Relaxed crystal structures

RbPb(CO3)F (P-6m2), relaxed in r2SCAN:
{"group": "P-6m2", "cell": {"a": 5.352, "c": 4.851}, "sites": [["Rb", "1a", 0, 0, 0], ["Pb", "1d", "1/3", "2/3", 0.5], ["C", "1f", "2/3", "1/3", 0.5], ["O", "3k", 0.8058, 0.1942, 0.5], ["F", "1c", "1/3", "2/3", 0]]}

CsPb(CO3)F (P-6m2), relaxed in r2SCAN:
{"group": "P-6m2", "cell": {"a": 5.415, "c": 4.983}, "sites": [["Cs", "1a", 0, 0, 0], ["Pb", "1d", "1/3", "2/3", 0.5], ["C", "1f", "2/3", "1/3", 0.5], ["O", "3k", 0.8041, 0.1959, 0.5], ["F", "1c", "1/3", "2/3", 0]]}

TlSr(CO3)F (P-6m2), relaxed in r2SCAN:
{"group": "P-6m2", "cell": {"a": 5.278, "c": 4.786}, "sites": [["Tl", "1a", 0, 0, 0], ["Sr", "1d", "1/3", "2/3", 0.5], ["C", "1f", "2/3", "1/3", 0.5], ["O", "3k", 0.8077, 0.1923, 0.5], ["F", "1c", "1/3", "2/3", 0]]}

RbPb(CO3)Cl (P-6m2), relaxed in r2SCAN:
{"group": "P-6m2", "cell": {"a": 5.384, "c": 5.715}, "sites": [["Rb", "1a", 0, 0, 0], ["Pb", "1d", "1/3", "2/3", 0.5], ["C", "1f", "2/3", "1/3", 0.5], ["O", "3k", 0.8052, 0.1948, 0.5], ["Cl", "1c", "1/3", "2/3", 0]]}

KPb(CO3)F (P-6m2), relaxed in r2SCAN:
{"group": "P-6m2", "cell": {"a": 5.316, "c": 4.78}, "sites": [["K", "1a", 0, 0, 0], ["Pb", "1d", "1/3", "2/3", 0.5], ["C", "1f", "2/3", "1/3", 0.5], ["O", "3k", 0.8068, 0.1932, 0.5], ["F", "1c", "1/3", "2/3", 0]]}

CsSn(CO3)F (P-6m2), relaxed in r2SCAN:
{"group": "P-6m2", "cell": {"a": 5.379, "c": 4.9}, "sites": [["Cs", "1a", 0, 0, 0], ["Sn", "1d", "1/3", "2/3", 0.5], ["C", "1f", "2/3", "1/3", 0.5], ["O", "3k", 0.8048, 0.1952, 0.5], ["F", "1c", "1/3", "2/3", 0]]}

RbHg(CO3)F (P-6m2), relaxed in r2SCAN:
{"group": "P-6m2", "cell": {"a": 5.144, "c": 4.672}, "sites": [["Rb", "1a", 0, 0, 0], ["Hg", "1d", "1/3", "2/3", 0.5], ["C", "1f", "2/3", "1/3", 0.5], ["O", "3k", 0.8108, 0.1892, 0.5], ["F", "1c", "1/3", "2/3", 0]]}

KCa(CO3)F (P-6m2), relaxed in r2SCAN:
{"group": "P-6m2", "cell": {"a": 5.08, "c": 4.457}, "sites": [["K", "1a", 0, 0, 0], ["Ca", "1d", "1/3", "2/3", 0.5], ["C", "1f", "2/3", "1/3", 0.5], ["O", "3k", 0.8127, 0.1873, 0.5], ["F", "1c", "1/3", "2/3", 0]]}
